Relaxed surfaces of SiTa2O7 (C2)

Miller indices refer to the conventional cell with roughly a = 9.2 Å, b = 3.8 Å, c = 6.6 Å, beta = 102.4°. A slab's termination, or an adsorbate's site, needn't be the most stable one. Unless it was free, the lattice is the bulk crystal's, which may come from another functional.

A (20-1) slab (42 O, 6 Si and 12 Ta atoms), relaxed in r2SCAN+rVV10 with the first 22 atoms held:
60
Lattice="7.6801 0 0 -1.9494 7.4891 0 0 0 27.3866" pbc="T T F"
Si 0.518 1.104 11.612
Si -0.457 4.849 11.612
O 6.115 3.687 11.751
O 5.14 7.431 11.751
O 4.778 1.265 12.327
O 3.803 5.01 12.327
Ta 4.539 3.159 12.771
Ta 3.564 6.903 12.771
O 0.417 1.98 12.991
O -0.557 5.724 12.991
O 2.892 2.847 13.693
O 1.917 6.592 13.693
O 5.476 3.296 14.396
O 4.501 7.041 14.396
Ta 1.303 2.316 14.615
Ta 0.328 6.061 14.615
O 2.017 0.547 15.06
O 1.042 4.291 15.06
O -0.331 2.009 15.635
O -1.306 5.753 15.635
Si 5.815 2.483 15.774
Si 4.841 6.228 15.774
O 0.219 2.66 7.242
O -0.44 5.45 7.33
Si 0.287 4.126 7.929
O 5.386 7.464 8.192
Ta 6.891 1.748 8.712
O 1.678 4.431 8.719
Ta 5.955 5.767 8.802
O 2.614 0.477 8.925
O -0.982 3.802 8.991
O 5.158 1.511 9.217
O 4.271 5.1 9.213
O 0.243 1.888 10.23
Ta 3.553 0.874 10.328
Ta 2.684 4.669 10.343
O -0.843 5.924 10.411
O 3.417 2.952 10.806
O 2.52 6.628 10.806
O 1.059 4.376 11.35
O 2.076 0.68 11.571
O 4.653 1.366 15.83
O 3.767 5.049 16.015
O 1.421 6.342 16.548
O 2.338 2.677 16.612
Ta 2.205 4.564 17.035
O 4.621 7.328 16.986
Ta 3.255 0.807 17.061
O 5.698 3.309 17.159
O 1.535 0.397 18.113
O 0.629 4.3 18.225
O 5.845 5.563 18.416
O 4.223 0.983 18.487
Ta 7.472 0.15 18.571
O 3.217 4.826 18.649
Ta 6.637 3.66 18.696
O 7.112 1.91 19.206
Si 4.563 5.238 19.465
O 5.317 3.967 20.143
O 4.553 6.736 20.072

A (10-1) slab (28 O, 4 Si and 8 Ta atoms), relaxed in r2SCAN+rVV10:
40
Lattice="3.8693 0 0 0 10.2716 0 0 0 27.3374" pbc="T T F"
O 3.838 8.107 7.331
O 3.805 3.864 8.467
O 1.908 2.003 8.798
O 3.817 0.085 8.929
Ta 3.842 8.411 9.015
Ta 0.046 1.909 9.142
Si 3.239 4.994 9.375
O 3.834 6.41 9.483
O 1.899 8.445 9.701
O 2.145 4.576 10.452
O 0.037 2.135 10.98
O 3.818 8.682 11.465
O 1.788 0.391 11.769
Ta 1.928 8.73 11.83
O 1.824 6.752 12.03
Si 0.958 1.678 12.278
Ta 1.957 4.929 12.369
O 1.817 3.004 12.611
O 3.853 4.939 12.856
O 0.1 1.295 13.595
O 2.035 8.818 13.742
O 1.918 5.174 14.481
O 3.751 7.109 14.727
Ta 0.023 5.184 14.968
Si 2.893 8.435 15.06
O 3.758 3.361 15.308
Ta 3.863 1.383 15.507
O 3.723 9.722 15.569
O 1.884 1.431 15.872
O 1.972 7.978 16.358
O 0.21 5.537 16.885
O 3.834 1.668 17.637
O 1.9 3.703 17.854
Si 1.304 5.119 17.963
Ta 1.981 8.204 18.195
Ta 1.908 1.702 18.322
O 1.882 10.028 18.409
O 3.843 8.11 18.54
O 1.87 6.249 18.87
O 1.904 2.006 20.007

A (20-1) slab (21 O, 3 Si and 6 Ta atoms), relaxed in r2SCAN+rVV10 with the first 12 atoms held:
30
Lattice="3.8693 0 0 1.9347 7.4324 0 0 0 26.8109" pbc="T T F"
O 3.848 6.006 11.037
O 1.842 4.102 11.612
Si 0.997 2.737 11.751
O 1.842 1.372 11.89
O 1.914 6.901 12.466
Ta 3.89 7.146 12.91
O 3.993 2.861 13.13
O 3.777 5.474 13.832
O 2.059 0.655 14.535
Ta 3.89 3.802 14.754
O 1.914 4.048 15.199
O 3.777 2.144 15.774
O 3.84 5.925 7.1
O 3.698 3.168 7.54
Si 3.241 4.681 7.728
O 1.861 1.503 8.499
Ta 3.91 1.661 8.81
O 2.215 4.734 8.999
O 5.679 7.335 9.558
O 3.938 2.618 10.403
Ta 1.974 5.759 10.583
Si 2.977 0.764 15.857
O 1.897 6.851 15.979
O 3.873 4.902 16.71
Ta 1.961 5.311 17.148
O 2.034 0.822 17.229
O 1.945 3.431 18.156
O 1.958 6.155 18.671
Ta 1.954 1.787 18.772
O 3.883 1.674 19.327

A (20-1) slab (70 O, 10 Si and 20 Ta atoms), relaxed in r2SCAN+rVV10 with the first 38 atoms held:
100
Lattice="7.6801 0 0 -1.9494 7.4891 0 0 0 35.711" pbc="T T F"
O 5.476 3.296 14.396
O 4.501 7.041 14.396
Ta 1.303 2.316 14.615
Ta 0.328 6.061 14.615
O 2.017 0.547 15.06
O 1.042 4.291 15.06
O -0.331 2.009 15.635
O -1.306 5.753 15.635
Si 5.815 2.483 15.774
Si 4.841 6.228 15.774
O 4.707 1.321 15.914
O 3.732 5.066 15.914
O 2.396 2.644 16.489
O 1.421 6.389 16.489
Ta 3.131 0.793 16.934
Ta 2.156 4.538 16.934
O 5.715 3.359 17.153
O 4.74 7.103 17.153
O 1.485 0.481 17.855
O 0.51 4.226 17.855
O 4.068 0.931 18.558
O 3.094 4.675 18.558
Ta 6.6 3.695 18.777
Ta 5.626 7.44 18.777
O -0.365 1.926 19.222
O -1.34 5.67 19.222
O 4.967 3.388 19.797
O 3.992 7.132 19.797
Si 4.408 0.117 19.937
Si 3.433 3.862 19.937
O 2.325 2.7 20.076
O 1.35 6.445 20.076
O 0.988 0.279 20.651
O 0.013 4.023 20.651
Ta 0.749 2.172 21.096
Ta -0.226 5.917 21.096
O 4.307 0.993 21.315
O 3.333 4.738 21.315
O 0.261 2.6 7.319
O -0.459 5.368 7.327
Si 0.317 4.087 7.964
O 5.396 7.431 8.224
O 1.712 4.441 8.709
Ta 6.968 1.716 8.821
Ta 5.949 5.726 8.793
O 2.602 0.512 8.94
O -0.906 3.769 9.076
O 4.284 5.033 9.2
O 5.214 1.488 9.285
Ta 3.575 0.876 10.322
O 0.338 1.784 10.326
Ta 2.696 4.66 10.367
O -0.86 5.957 10.406
O 3.402 2.905 10.814
O 2.551 6.642 10.787
O 1.039 4.403 11.318
Si -0.484 4.873 11.597
O 2.182 0.597 11.688
Si 0.628 0.999 11.729
O 6.093 3.72 11.724
O 5.196 7.383 11.819
O 3.77 4.99 12.206
O 4.861 1.268 12.358
Ta 4.541 3.119 12.755
Ta 3.554 6.897 12.753
O 0.404 1.982 13.008
O -0.539 5.669 13.013
O 2.882 2.862 13.665
O 1.923 6.556 13.671
O 6.794 1.823 22.041
O 5.813 5.629 22.049
O 1.705 2.243 22.694
O 0.725 6.069 22.701
Ta 5.2 1.328 22.963
Ta 4.24 5.039 22.951
O 4.872 3.272 23.346
O 3.98 7.04 23.507
O 2.567 4.745 23.908
O 3.557 1.007 23.985
O -0.159 4.013 24.033
Si 1.005 5.116 23.991
Si 2.04 1.504 24.102
O 0.943 0.345 24.374
O 6.268 1.615 24.88
O 5.271 5.387 24.939
O 1.835 2.637 25.287
Ta 5.094 7.301 25.338
Ta 6.169 3.549 25.394
O 0.874 5.934 25.401
O 4.484 3.096 26.47
O 3.491 7.016 26.481
O 2.961 0.767 26.651
O -0.487 3.744 26.772
Ta 2.722 2.872 26.896
Ta 1.815 6.355 26.917
O 0.339 0.078 26.991
O 2.353 4.632 27.491
Si 1.722 0.458 27.75
O 1.774 1.949 28.383
O 0.533 6.662 28.395
